Relaxed surfaces of MoGe2 (I4/mmm)

Miller indices refer to the conventional cell with roughly a = 3.3 Å, c = 8.2 Å. A slab's termination, or an adsorbate's site, needn't be the most stable one. Unless it was free, the lattice is the bulk crystal's, which may come from another functional.

A (110) slab with C added as an adsorbate (CGe24Mo12), relaxed in r2SCAN with the first 18 atoms held:
37
Lattice="-7.0406 4.0961 0 -7.0406 -4.0961 0 0 0 21.6206" pbc="T T F"
Ge -11.734 -1.292 5.989
Ge -7.041 -1.292 5.989
Ge -2.347 -1.292 5.989
Ge -11.734 1.292 5.989
Ge -7.041 1.292 5.989
Ge -2.347 1.292 5.989
Mo -9.387 0 6.183
Mo -4.694 0 6.183
Mo 0 0 6.183
Ge -7.041 -2.753 8.367
Ge -9.387 -1.343 8.367
Ge -4.694 -1.343 8.367
Mo -11.734 0 8.419
Mo -7.041 0 8.419
Mo -2.347 0 8.419
Ge -9.387 1.343 8.367
Ge -4.694 1.343 8.367
Ge -7.041 2.753 8.367
Mo -7.05 -4.088 10.695
Ge -7.039 -1.351 10.739
Mo -9.398 0.008 10.721
Mo -4.694 0.002 10.713
Ge -7.053 1.35 10.725
Ge -11.737 1.352 10.722
Ge -11.744 -1.352 10.761
Ge -2.354 -1.347 10.757
Ge -2.362 1.345 10.771
Mo -7.038 0.006 12.904
Mo -2.349 -0.005 12.942
Mo -11.756 -0.061 12.961
Ge -7.022 -2.887 13.146
Ge -4.718 -1.42 13.138
Ge -7.083 2.737 13.097
Ge -9.135 -1.316 13.185
Ge -9.349 1.33 13.157
Ge -4.827 1.105 13.274
C -10.836 -1.552 13.988

A (110) slab with C added as an adsorbate (CGe24Mo12), relaxed in r2SCAN with the first 18 atoms held:
37
Lattice="-7.0406 4.0961 0 -7.0406 -4.0961 0 0 0 21.6206" pbc="T T F"
Ge -11.734 -1.292 5.989
Ge -7.041 -1.292 5.989
Ge -2.347 -1.292 5.989
Ge -11.734 1.292 5.989
Ge -7.041 1.292 5.989
Ge -2.347 1.292 5.989
Mo -9.387 0 6.183
Mo -4.694 0 6.183
Mo 0 0 6.183
Ge -7.041 -2.753 8.367
Ge -9.387 -1.343 8.367
Ge -4.694 -1.343 8.367
Mo -11.734 0 8.419
Mo -7.041 0 8.419
Mo -2.347 0 8.419
Ge -9.387 1.343 8.367
Ge -4.694 1.343 8.367
Ge -7.041 2.753 8.367
Ge -7.017 -1.358 10.722
Ge -11.736 -1.345 10.749
Mo -9.391 0.013 10.701
Mo -4.691 -0.013 10.701
Mo 0 0 10.719
Ge -2.345 1.345 10.749
Ge -7.064 1.358 10.722
Ge -2.355 -1.337 10.78
Ge -11.726 1.337 10.78
Mo -7.041 0 12.88
Mo -11.696 -0.113 12.982
Mo -2.385 0.113 12.982
Ge -6.967 -2.813 13.145
Ge -9.16 -1.226 13.098
Ge -4.921 1.226 13.098
Ge -7.114 2.813 13.145
Ge -4.721 -1.362 13.172
Ge -9.36 1.362 13.172
C -3.52 2.048 13.991
